Relaxed structures: YAlCO

Films of YAlCO with (11-20) faces were cut to different thicknesses. Each has the bulk's composition, and bare surfaces. Indices refer to the conventional cell of the ordered crystal (P63mc). The in-plane lattice was held at the bulk's, and all atoms relaxed.

YAlCO (P63mc), relaxed in HSE06:
{"group": "P6_3mc", "cell": {"a": 3.434, "c": 10.412}, "sites": [["Al", "2a", 0, 0, 0.2197], ["C", "2b", "1/3", "2/3", 0.6487], ["O", "2a", 0, 0, 0.3923], ["Y", "2b", "1/3", "2/3", 0.999]]}

YAlCO (P63mc), relaxed in r2SCAN+D3(BJ):
{"group": "P6_3mc", "cell": {"a": 3.429, "c": 10.415}, "sites": [["Al", "2a", 0, 0, 0.2198], ["C", "2b", "1/3", "2/3", 0.6491], ["O", "2a", 0, 0, 0.3919], ["Y", "2b", "1/3", "2/3", 0.9989]]}

The (11-20) surface of YAlCO (P63mc), 3.4 Å film, relaxed in HSE06:
16
Lattice="10.4118 0 0 0 5.9471 0 0 0 14.7128" pbc="T T F"
O 1.119 2.791 6.542
O 6.325 3.156 6.542
Y 0.062 0.841 6.601
Y 5.268 5.106 6.601
C 3.724 0.962 6.796
C 8.93 4.985 6.796
Al 2.803 2.619 6.9
Al 8.009 3.328 6.9
Al 8.009 0.355 7.812
Al 2.803 5.592 7.812
C 8.93 2.012 7.917
C 3.724 3.936 7.917
Y 5.268 2.133 8.111
Y 0.062 3.815 8.111
O 6.325 0.183 8.171
O 1.119 5.764 8.171

The (11-20) surface of YAlCO (P63mc), 3.4 Å film, relaxed in PBEsol:
16
Lattice="10.3939 0 0 0 5.9334 0 0 0 14.7128" pbc="T T F"
O 1.103 2.803 6.531
O 6.3 3.131 6.531
Y 0.065 0.843 6.601
Y 5.262 5.091 6.601
C 3.729 0.964 6.783
C 8.926 4.969 6.783
Al 2.798 2.623 6.9
Al 7.995 3.31 6.9
Al 7.995 0.344 7.813
Al 2.798 5.59 7.813
C 8.926 2.002 7.93
C 3.729 3.931 7.93
Y 5.262 2.124 8.111
Y 0.065 3.809 8.111
O 6.3 0.164 8.182
O 1.103 5.769 8.182

The (11-20) surface of YAlCO (P63mc), 3.4 Å film, relaxed in r2SCAN:
16
Lattice="10.4487 0 0 0 5.9574 0 0 0 14.7128" pbc="T T F"
O 1.124 2.801 6.547
O 6.349 3.157 6.547
Y 0.062 0.842 6.59
Y 5.286 5.116 6.59
C 3.737 0.973 6.798
C 8.962 4.985 6.798
Al 2.812 2.63 6.906
Al 8.036 3.328 6.906
Al 8.036 0.349 7.806
Al 2.812 5.608 7.806
C 8.962 2.006 7.915
C 3.737 3.952 7.915
Y 5.286 2.137 8.122
Y 0.062 3.821 8.122
O 6.349 0.178 8.166
O 1.124 5.78 8.166

The (11-20) surface of YAlCO (P63mc), 3.4 Å film, relaxed in r2SCAN+D3(BJ):
16
Lattice="10.4151 0 0 0 5.9387 0 0 0 14.7128" pbc="T T F"
O 1.118 2.803 6.539
O 6.325 3.136 6.539
Y 0.064 0.841 6.585
Y 5.271 5.098 6.585
C 3.725 0.971 6.79
C 8.933 4.968 6.79
Al 2.803 2.628 6.902
Al 8.011 3.311 6.902
Al 8.011 0.342 7.811
Al 2.803 5.597 7.811
C 8.933 1.998 7.923
C 3.725 3.941 7.923
Y 5.271 2.129 8.128
Y 0.064 3.81 8.128
O 6.325 0.166 8.174
O 1.118 5.772 8.174

The (11-20) surface of YAlCO (P63mc), 5.1 Å film, relaxed in HSE06:
24
Lattice="10.4118 0 0 0 5.9471 0 0 0 16.4256" pbc="T T F"
Y 10.36 0.917 6.486
O 1.152 2.795 6.526
O 6.358 3.152 6.526
Y 5.154 5.03 6.486
C 3.72 0.886 6.597
C 8.925 5.061 6.597
Al 2.839 2.554 6.811
Al 8.045 3.393 6.811
Al 2.917 0.008 8.213
O 1.069 0.08 8.213
Y 5.409 1.996 8.213
C 8.823 2.026 8.213
C 3.618 3.921 8.213
Y 0.203 3.951 8.213
O 6.275 5.867 8.213
Al 8.123 5.939 8.213
Al 2.839 2.554 9.614
Al 8.045 3.393 9.614
C 3.72 0.886 9.828
C 8.925 5.061 9.828
Y 10.36 0.917 9.939
O 1.152 2.795 9.899
O 6.358 3.152 9.899
Y 5.154 5.03 9.939

The (11-20) surface of YAlCO (P63mc), 5.1 Å film, relaxed in PBEsol:
24
Lattice="10.3939 0 0 0 5.9334 0 0 0 16.4256" pbc="T T F"
Y 10.33 0.936 6.495
O 1.14 2.81 6.524
O 6.337 3.123 6.524
Y 5.133 4.997 6.495
C 3.725 0.891 6.593
C 8.922 5.042 6.593
Al 2.838 2.565 6.81
Al 8.035 3.368 6.81
Al 2.916 0.029 8.213
O 1.057 0.097 8.213
Y 5.402 1.982 8.213
C 8.824 2.002 8.213
C 3.627 3.932 8.213
Y 0.205 3.952 8.213
O 6.254 5.836 8.213
Al 8.112 5.904 8.213
Al 2.838 2.565 9.615
Al 8.035 3.368 9.615
C 3.725 0.891 9.833
C 8.922 5.042 9.833
Y 10.33 0.936 9.93
O 1.14 2.81 9.902
O 6.337 3.123 9.902
Y 5.133 4.997 9.93

The (11-20) surface of YAlCO (P63mc), 5.1 Å film, relaxed in r2SCAN:
24
Lattice="10.4487 0 0 0 5.9574 0 0 0 16.4256" pbc="T T F"
Y 10.39 0.926 6.479
O 1.161 2.805 6.528
O 6.385 3.152 6.528
Y 5.166 5.031 6.479
C 3.731 0.893 6.6
C 8.956 5.064 6.6
Al 2.852 2.566 6.81
Al 8.076 3.391 6.81
Al 2.922 0.017 8.213
O 1.075 0.086 8.213
Y 5.431 1.997 8.213
C 8.855 2.02 8.213
C 3.63 3.937 8.213
Y 0.207 3.96 8.213
O 6.299 5.872 8.213
Al 8.146 5.94 8.213
Al 2.852 2.566 9.616
Al 8.076 3.391 9.616
C 3.731 0.893 9.826
C 8.956 5.064 9.826
Y 10.39 0.926 9.946
O 1.161 2.805 9.898
O 6.385 3.152 9.898
Y 5.166 5.031 9.946

The (11-20) surface of YAlCO (P63mc), 5.1 Å film, relaxed in r2SCAN+D3(BJ):
24
Lattice="10.4151 0 0 0 5.9387 0 0 0 16.4256" pbc="T T F"
Y 10.367 0.919 6.473
O 1.154 2.808 6.521
O 6.362 3.131 6.521
Y 5.159 5.02 6.473
C 3.713 0.888 6.596
C 8.921 5.051 6.596
Al 2.843 2.564 6.809
Al 8.05 3.375 6.809
Al 2.915 0.013 8.213
O 1.07 0.086 8.213
Y 5.41 1.993 8.213
C 8.828 2.014 8.213
Y 0.203 3.945 8.213
C 3.62 3.925 8.213
O 6.278 5.853 8.213
Al 8.122 5.926 8.213
Al 2.843 2.564 9.617
Al 8.05 3.375 9.617
C 3.713 0.888 9.83
C 8.921 5.051 9.83
O 1.154 2.808 9.905
O 6.362 3.131 9.905
Y 10.367 0.919 9.952
Y 5.159 5.02 9.952

The (11-20) surface of YAlCO (P63mc), 6.9 Å film, relaxed in HSE06:
32
Lattice="10.4118 0 0 0 5.9471 0 0 0 18.1385" pbc="T T F"
Y 10.288 0.933 6.523
O 1.148 2.757 6.502
O 6.354 3.191 6.502
Y 5.082 5.014 6.523
C 3.754 0.933 6.711
C 8.96 5.014 6.711
Al 2.821 2.578 6.891
Al 8.027 3.369 6.891
Y 5.391 1.989 8.069
C 8.803 2.006 8.128
C 3.597 3.941 8.128
Y 0.185 3.958 8.069
Al 8.134 0.017 8.23
O 1.106 0.06 8.157
Al 2.928 5.93 8.23
O 6.312 5.887 8.157
Al 2.928 2.956 9.909
Al 8.134 2.991 9.909
C 3.597 0.968 10.011
O 6.312 2.914 9.982
O 1.106 3.033 9.982
C 8.803 4.979 10.011
Y 0.185 0.985 10.07
Y 5.391 4.963 10.07
Al 8.027 0.396 11.247
Al 2.821 5.552 11.247
C 8.96 2.041 11.428
C 3.754 3.907 11.428
O 6.354 0.217 11.636
Y 5.082 2.041 11.616
Y 10.288 3.906 11.616
O 1.148 5.73 11.636

The (11-20) surface of YAlCO (P63mc), 6.9 Å film, relaxed in PBEsol:
32
Lattice="10.3939 0 0 0 5.9334 0 0 0 18.1385" pbc="T T F"
Y 10.267 0.94 6.531
O 1.136 2.767 6.498
O 6.333 3.166 6.498
Y 5.07 4.993 6.531
C 3.754 0.931 6.711
C 8.951 5.002 6.711
Al 2.818 2.583 6.897
Al 8.014 3.351 6.897
Y 5.381 1.981 8.074
C 8.799 1.993 8.14
C 3.602 3.941 8.14
Y 0.184 3.953 8.074
Al 8.124 0.011 8.237
O 1.096 0.067 8.153
Al 2.927 5.923 8.237
O 6.293 5.866 8.153
Al 2.927 2.956 9.902
Al 8.124 2.977 9.902
C 3.602 0.974 9.998
O 6.293 2.899 9.985
O 1.096 3.034 9.985
C 8.799 4.959 9.998
Y 0.184 0.986 10.064
Y 5.381 4.948 10.064
Al 8.014 0.384 11.242
Al 2.818 5.549 11.242
C 8.951 2.035 11.427
C 3.754 3.898 11.427
O 6.333 0.199 11.641
Y 5.07 2.027 11.607
Y 10.267 3.907 11.607
O 1.136 5.734 11.641

The (11-20) surface of YAlCO (P63mc), 6.9 Å film, relaxed in r2SCAN:
32
Lattice="10.4487 0 0 0 5.9574 0 0 0 18.1385" pbc="T T F"
Y 10.321 0.937 6.512
O 1.157 2.763 6.5
O 6.381 3.194 6.5
Y 5.097 5.02 6.512
C 3.765 0.939 6.713
C 8.989 5.018 6.713
Al 2.834 2.59 6.888
Al 8.058 3.368 6.888
Y 5.412 1.992 8.067
C 8.831 2.004 8.13
Y 0.188 3.965 8.067
C 3.606 3.953 8.13
Al 8.159 0.014 8.228
O 1.113 0.062 8.153
Al 2.935 5.943 8.228
O 6.337 5.895 8.153
Al 2.935 2.964 9.911
Al 8.159 2.993 9.911
C 3.606 0.974 10.009
O 6.337 2.916 9.986
O 1.113 3.041 9.986
C 8.831 4.983 10.009
Y 0.188 0.986 10.071
Y 5.412 4.971 10.071
Al 8.058 0.389 11.251
Al 2.834 5.568 11.251
C 8.989 2.04 11.426
C 3.765 3.918 11.426
O 6.381 0.216 11.638
Y 5.097 2.042 11.626
Y 10.321 3.916 11.626
O 1.157 5.742 11.638

The (11-20) surface of YAlCO (P63mc), 6.9 Å film, relaxed in r2SCAN+D3(BJ):
32
Lattice="10.4151 0 0 0 5.9387 0 0 0 18.1385" pbc="T T F"
Y 10.294 0.933 6.508
O 1.151 2.765 6.493
O 6.358 3.173 6.493
Y 5.086 5.005 6.508
C 3.749 0.935 6.709
C 8.957 5.004 6.709
Al 2.824 2.586 6.887
Al 8.032 3.353 6.887
Y 5.392 1.986 8.07
C 8.805 1.998 8.133
C 3.597 3.941 8.133
Y 0.185 3.952 8.07
Al 8.135 0.015 8.228
O 1.109 0.065 8.153
Al 2.927 5.924 8.228
O 6.316 5.873 8.153
Al 2.927 2.955 9.91
Al 8.135 2.984 9.91
C 3.597 0.971 10.005
O 6.316 2.904 9.985
O 1.109 3.035 9.985
C 8.805 4.967 10.005
Y 0.185 0.983 10.068
Y 5.392 4.956 10.068
Al 8.032 0.383 11.251
Al 2.824 5.555 11.251
C 8.957 2.034 11.429
C 3.749 3.904 11.429
O 6.358 0.204 11.645
Y 5.086 2.036 11.631
Y 10.294 3.903 11.631
O 1.151 5.735 11.645

The (11-20) surface of YAlCO (P63mc), 8.6 Å film, relaxed in HSE06:
40
Lattice="10.4118 0 0 0 5.9471 0 0 0 19.8513" pbc="T T F"
Y 10.295 0.932 6.483
O 1.147 2.767 6.52
O 6.353 3.18 6.52
Y 5.089 5.015 6.483
C 3.744 0.929 6.662
C 8.95 5.018 6.662
Al 2.817 2.574 6.905
Al 8.023 3.373 6.905
O 1.091 0.075 8.148
Y 5.379 1.974 8.096
Y 0.173 3.973 8.096
O 6.297 5.872 8.148
Al 2.919 0.023 8.23
C 8.828 2.002 8.178
C 3.622 3.945 8.178
Al 8.125 5.924 8.23
C 3.643 0.949 9.926
Y 0.002 0.995 9.926
Al 2.952 2.875 9.926
O 1.15 2.956 9.926
O 6.356 2.992 9.926
Al 8.158 3.072 9.926
Y 5.208 4.952 9.926
C 8.849 4.998 9.926
Al 2.919 0.023 11.622
Al 8.125 5.924 11.622
O 1.091 0.075 11.703
C 8.828 2.002 11.673
C 3.622 3.945 11.673
O 6.297 5.872 11.703
Y 5.379 1.974 11.756
Y 0.173 3.973 11.756
Al 2.817 2.574 12.946
Al 8.023 3.373 12.946
C 3.744 0.929 13.189
C 8.95 5.018 13.189
O 1.147 2.767 13.331
O 6.353 3.18 13.331
Y 10.295 0.932 13.369
Y 5.089 5.015 13.369

The (11-20) surface of YAlCO (P63mc), 8.6 Å film, relaxed in PBEsol:
40
Lattice="10.3939 0 0 0 5.9334 0 0 0 19.8513" pbc="T T F"
Y 10.273 0.941 6.494
O 1.134 2.777 6.516
O 6.331 3.156 6.516
Y 5.076 4.992 6.494
C 3.744 0.929 6.664
C 8.941 5.005 6.664
Al 2.812 2.579 6.91
Al 8.009 3.354 6.91
O 1.081 0.083 8.148
Y 5.369 1.967 8.102
Y 0.172 3.967 8.102
O 6.278 5.851 8.148
Al 2.918 0.03 8.235
C 8.823 1.988 8.187
C 3.626 3.946 8.187
Al 8.114 5.904 8.235
C 3.65 0.953 9.926
Y 10.392 0.996 9.926
Al 2.954 2.874 9.926
O 1.142 2.955 9.926
O 6.339 2.979 9.926
Al 8.151 3.059 9.926
Y 5.195 4.938 9.926
C 8.847 4.98 9.926
Al 2.918 0.03 11.616
Al 8.114 5.904 11.616
O 1.081 0.083 11.704
Y 5.369 1.967 11.749
C 8.823 1.988 11.664
C 3.626 3.946 11.664
Y 0.172 3.967 11.749
O 6.278 5.851 11.704
Al 2.812 2.579 12.941
Al 8.009 3.354 12.941
C 3.744 0.929 13.187
C 8.941 5.005 13.187
O 1.134 2.777 13.336
O 6.331 3.156 13.336
Y 10.273 0.941 13.357
Y 5.076 4.992 13.357

The (11-20) surface of YAlCO (P63mc), 8.6 Å film, relaxed in r2SCAN:
40
Lattice="10.4487 0 0 0 5.9574 0 0 0 19.8513" pbc="T T F"
Y 10.329 0.937 6.471
O 1.157 2.774 6.516
O 6.381 3.184 6.516
Y 5.104 5.021 6.471
C 3.755 0.935 6.663
C 8.98 5.023 6.663
Al 2.831 2.586 6.898
Al 8.055 3.371 6.898
O 1.098 0.078 8.144
Y 5.401 1.978 8.091
Y 0.177 3.979 8.091
O 6.322 5.879 8.144
Al 2.925 0.027 8.227
C 8.856 2.001 8.177
C 3.632 3.956 8.177
Al 8.15 5.93 8.227
Y 0 0.996 9.926
C 3.649 0.951 9.926
Al 2.961 2.879 9.926
O 1.158 2.962 9.926
O 6.382 2.996 9.926
Al 8.185 3.079 9.926
Y 5.224 4.961 9.926
C 8.873 5.007 9.926
Al 2.925 0.027 11.624
Al 8.15 5.93 11.624
O 1.098 0.078 11.708
C 8.856 2.001 11.675
C 3.632 3.956 11.675
O 6.322 5.879 11.708
Y 5.401 1.978 11.76
Y 0.177 3.979 11.76
Al 2.831 2.586 12.954
Al 8.055 3.371 12.954
C 3.755 0.935 13.189
C 8.98 5.023 13.189
O 1.157 2.774 13.335
O 6.381 3.184 13.335
Y 10.329 0.937 13.38
Y 5.104 5.021 13.38

The (11-20) surface of YAlCO (P63mc), 8.6 Å film, relaxed in r2SCAN+D3(BJ):
40
Lattice="10.4151 0 0 0 5.9387 0 0 0 19.8513" pbc="T T F"
Y 10.3 0.933 6.469
O 1.15 2.775 6.511
O 6.357 3.163 6.511
Y 5.093 5.006 6.469
C 3.739 0.931 6.662
C 8.947 5.008 6.662
Al 2.82 2.582 6.9
Al 8.028 3.356 6.9
O 1.094 0.08 8.146
Y 5.382 1.972 8.096
Y 0.174 3.967 8.096
O 6.302 5.859 8.146
Al 2.918 0.026 8.23
C 8.828 1.994 8.18
C 3.62 3.944 8.18
Al 8.125 5.913 8.23
C 3.64 0.949 9.926
Y 0.003 0.993 9.926
Al 2.954 2.872 9.926
O 1.154 2.956 9.926
O 6.361 2.983 9.926
Al 8.161 3.066 9.926
Y 5.21 4.946 9.926
C 8.848 4.99 9.926
Al 2.918 0.026 11.622
Al 8.125 5.913 11.622
O 1.094 0.08 11.705
C 8.828 1.994 11.671
C 3.62 3.944 11.671
O 6.302 5.859 11.705
Y 5.382 1.972 11.755
Y 0.174 3.967 11.755
Al 2.82 2.582 12.952
Al 8.028 3.356 12.952
C 3.739 0.931 13.189
C 8.947 5.008 13.189
O 1.15 2.775 13.34
O 6.357 3.163 13.34
Y 10.3 0.933 13.382
Y 5.093 5.006 13.382
